Relaxed crystal structures

PdTeSe (P3m1), relaxed in r2SCAN+rVV10:
{"group": "P3m1", "cell": {"a": 3.908, "c": 4.984}, "sites": [["Pd", "1a", 0, 0, 0], ["Se", "1b", "1/3", "2/3", 0.254], ["Te", "1c", "2/3", "1/3", 0.7176]]}

PdSe2 (Pa-3), relaxed in r2SCAN+rVV10:
{"group": "Pa-3", "cell": {"a": 6.206}, "sites": [["Pd", "4a", 0, 0, 0], ["Se", "8c", 0.3887, 0.3887, 0.3887]]}

PdTe3Se2 (P-3m1), relaxed in r2SCAN+rVV10:
{"group": "P-3m1", "cell": {"a": 4.065, "c": 10.762}, "sites": [["Pd", "1a", 0, 0, 0], ["Te", "2d", "1/3", "2/3", 0.1244], ["Se", "2d", "2/3", "1/3", 0.3495], ["Te", "1b", 0, 0, 0.5]]}

PdTe3Se2 (P-3m1), relaxed in LDA:
{"group": "P-3m1", "cell": {"a": 4.042, "c": 10.235}, "sites": [["Pd", "1a", 0, 0, 0], ["Te", "2d", "1/3", "2/3", 0.1281], ["Se", "2d", "2/3", "1/3", 0.3423], ["Te", "1b", 0, 0, 0.5]]}

PdTe3Se2 (P-3m1), relaxed in r2SCAN+rVV10:
{"group": "P-3m1", "cell": {"a": 3.973, "c": 10.974}, "sites": [["Pd", "1a", 0, 0, 0], ["Se", "2d", "1/3", "2/3", 0.1097], ["Te", "2d", "2/3", "1/3", 0.3184], ["Te", "1b", 0, 0, 0.5]]}

Pd2Te4Se3 (P3m1), relaxed in r2SCAN+rVV10:
{"group": "P3m1", "cell": {"a": 3.998, "c": 15.887}, "sites": [["Pd", "1a", 0, 0, 0], ["Te", "1b", "1/3", "2/3", 0.0867], ["Se", "1c", "2/3", "1/3", 0.2424], ["Te", "1a", 0, 0, 0.3472], ["Se", "1b", "1/3", "2/3", 0.4525], ["Te", "1c", "2/3", "1/3", 0.606], ["Pd", "1a", 0, 0, 0.6912], ["Se", "1b", "1/3", "2/3", 0.7674], ["Te", "1c", "2/3", "1/3", 0.9134]]}

PdTe4Se3 (R-3m), relaxed in r2SCAN+rVV10:
{"group": "R-3m", "cell": {"a": 4.182, "c": 40.034}, "sites": [["Pd", "3a", 0, 0, 0], ["Te", "6c", 0, 0, 0.366], ["Te", "6c", 0, 0, 0.1229], ["Se", "6c", 0, 0, 0.2497], ["Se", "3b", 0, 0, 0.5]]}

HgPd2Se3 (P-3m1), relaxed in r2SCAN+rVV10:
{"group": "P-3m1", "cell": {"a": 7.338, "c": 5.317}, "sites": [["Pd", "1a", 0, 0, 0], ["Pd", "3e", 0.5, 0, 0], ["Hg", "2d", "1/3", "2/3", 0.3511], ["Se", "6i", 0.8281, 0.1719, 0.2464]]}

PdTe5Se3 (P3m1), relaxed in r2SCAN+rVV10:
{"group": "P3m1", "cell": {"a": 4.07, "c": 17.023}, "sites": [["Pd", "1a", 0, 0, 0], ["Te", "1b", "1/3", "2/3", 0.0786], ["Se", "1c", "2/3", "1/3", 0.2226], ["Te", "1a", 0, 0, 0.3175], ["Se", "1b", "1/3", "2/3", 0.4118], ["Te", "1c", "2/3", "1/3", 0.5729], ["Te", "1a", 0, 0, 0.6831], ["Se", "1b", "1/3", "2/3", 0.7792], ["Te", "1c", "2/3", "1/3", 0.9218]]}

PdTe3Se2 (Cm), no spin, relaxed in r2SCAN+rVV10:
{"group": "Cm", "cell": {"a": 7.047, "b": 4.066, "c": 10.753, "beta": 89.68}, "sites": [["Pd", "2a", 0, 0, 0], ["Te", "2a", 0.3302, 0, 0.1246], ["Se", "2a", 0.6962, 0, 0.3473], ["Te", "2a", 0.0526, 0, 0.4992], ["Se", "2a", 0.3592, 0, 0.6506], ["Te", "2a", 0.6668, 0, 0.8756]]}
